Relaxed structures from a DFT study of an interstitial O2 molecule in amorphous Ga-Zn oxide (Ga:Zn = 2:1)

They can include metastable forms and reference structures, such as a clean host or a free molecule. Learned potentials proposed many of the starting structures, and made any amorphous part.

A periodic cell (Ga48O98Zn24, charge -2), relaxed in HSE06:
170
Lattice="12.7739 0 0 0 12.7739 0 0 0 12.7739" pbc="T T T"
Ga 8.86 1.678 0.043
O 4.853 4.178 0.118
Ga 0.858 4.521 0.164
O 2.942 1.702 0.267
O 7.311 4.975 0.291
Ga 4.69 11.683 0.336
O 2.87 11.568 0.446
Ga 9.05 11.483 0.485
Ga 3.63 5.476 0.682
Ga 4.18 8.524 0.728
O 10.798 7.886 0.998
O 0.019 9.998 1.003
O 12.674 0.881 1.134
Ga 1.919 10.09 1.142
Zn 1.767 0.222 1.152
O 9.804 0.259 1.156
Ga 7.083 8.967 1.218
Ga 11.5 6.227 1.32
O 7.702 2.4 1.371
O 7.737 10.665 1.439
Ga 6.187 3.824 1.463
O 2.16 4.535 1.557
Zn 8.336 5.821 1.755
O 5.448 12.401 1.833
Zn 2.899 2.714 1.943
O 12.6 3.888 1.863
O 10.119 5.148 1.982
O 8.22 7.751 2.065
O 5.569 8.393 2.091
Ga 11.237 0.705 2.235
O 3.02 8.922 2.273
O 4.172 5.929 2.482
Ga 9.814 8.456 2.496
O 10.374 10.162 2.461
O 4.894 2.949 2.561
O 1.303 11.302 2.645
O 12.703 6.489 2.674
Ga 12.291 10.624 2.747
O 2.745 0.787 2.757
O 6.854 5.092 2.83
Ga 11.063 3.823 2.867
Zn 4.672 1.049 2.987
Ga 8.425 1.787 2.991
O 10.289 2.164 2.965
Ga 0.959 4.714 3.183
Ga 6.577 11.851 3.174
Zn 2.962 7.247 3.311
Zn 5.969 6.894 3.385
O 8.185 12.759 3.409
O 11.474 12.194 3.477
Zn 4.55 9.523 3.599
Zn 4.079 4.415 3.729
Zn 9.62 11.471 3.763
O 2.259 3.429 3.905
O 10.26 7.445 4.017
O 12.656 9.218 4.009
O 6.287 10.285 3.99
Ga 2.213 12.209 4.05
Ga 12.128 7.418 4.144
O 1.844 6.03 4.259
O 7.67 2.545 4.435
O 12.031 4.298 4.371
O 5.602 0.225 4.503
Zn 7.189 4.382 4.627
O 3.435 10.825 4.609
O 4.436 7.668 4.662
O 7.314 7.536 4.824
Zn 7.424 9.433 5.212
O 5.277 4.582 5.257
Ga 8.941 6.902 5.301
O 9.106 10.422 5.29
O 0.777 11.674 5.336
O 2.661 0.75 5.357
Zn 7.098 1.031 5.473
Ga 1.995 2.477 5.466
O 8.763 5.094 5.621
Ga 0.292 9.929 5.667
O 0.224 1.904 5.829
O 12.545 7.058 5.889
Ga 1.261 5.963 5.983
Zn 4.367 0.354 6.147
Ga 11.994 3.526 6.069
O 10.253 2.682 6.326
Ga 3.31 10.316 6.34
Ga 0.001 0.176 6.383
Ga 4.312 7.176 6.391
O 0.978 4.271 6.537
O 8.297 0.102 6.645
Ga 5.01 3.378 6.583
O 1.76 9.341 6.579
O 10.96 12.586 6.576
O 3.263 2.981 6.748
Ga 10.207 10.885 6.666
O 9.472 7.819 6.812
O 11.638 9.775 6.751
O 5.727 1.647 6.9
O 2.622 6.677 7.018
Ga 9.706 1.139 7.162
Ga 9.381 4.215 7.171
O 4.134 8.899 7.252
Zn 11.415 7.853 7.355
O 6.886 9.682 7.381
O 3.607 11.762 7.399
O 11.247 4.658 7.48
O 5.644 6.887 7.733
Zn 7.559 11.622 7.935
O 6.022 3.927 7.976
Ga 8.474 8.809 7.963
Ga 2.03 8.209 8.083
O 0.51 12.557 8.142
O 8.449 2.618 8.224
Zn 2.288 3.696 8.209
O 9.247 10.483 8.255
O 8.435 5.351 8.414
Ga 5.621 8.693 8.355
Ga 6.556 2.086 8.612
Ga 6.571 5.517 8.607
O 0.243 8.203 8.603
Ga 2.271 12.002 8.684
O 0.708 2.884 8.91
O 10.352 0.953 8.996
Ga 12.253 4.197 9.002
O 6.998 0.262 9.127
O 10.702 7.239 9.24
Ga 11.924 0.027 9.448
O 7.857 7.885 9.4
O 2.029 10.294 9.403
O 2.703 0.651 9.645
O 3.295 4.529 9.64
Ga 9.527 2.438 9.748
Ga 9.12 6.527 9.693
O 2.69 7.548 9.689
Zn 0.134 9.921 9.728
O 0.423 5.644 9.798
O 11.436 11.093 9.791
O 10.822 3.671 10.01
O 5.107 9.155 10.018
O 5.558 2.324 10.137
Ga 12.316 7.231 10.075
Ga 2.288 5.871 10.328
Zn 9.643 10.626 10.318
Zn 1.434 1.951 10.489
O 6.448 5.333 10.466
Zn 4.247 0.993 10.648
O 7.603 10.693 10.579
Zn 3.125 9.187 10.699
Ga 6.979 12.448 10.845
O 12.627 0.717 10.961
Zn 4.525 3.741 10.985
O 8.318 2.685 11.15
O 9.259 5.573 11.249
O 12.385 8.625 11.235
Ga 6.431 9.445 11.238
Ga 7.814 4.441 11.382
O 5.311 12.465 11.57
O 3.071 2.267 11.718
Zn 10.807 4.381 11.821
O 0.429 3.141 11.866
O 8.328 0.062 12.015
O 2.207 5.586 12.117
Zn 6.238 6.476 12.129
O 10.076 10.338 12.233
O 7.205 8.171 12.28
Ga 12.146 1.762 12.386
O 12.123 5.622 12.509
O 2.642 9.017 12.519
O 10.498 2.559 12.63
O 4.485 6.941 12.638
Ga 11.505 9.247 12.708
O 5.319 9.948 12.746
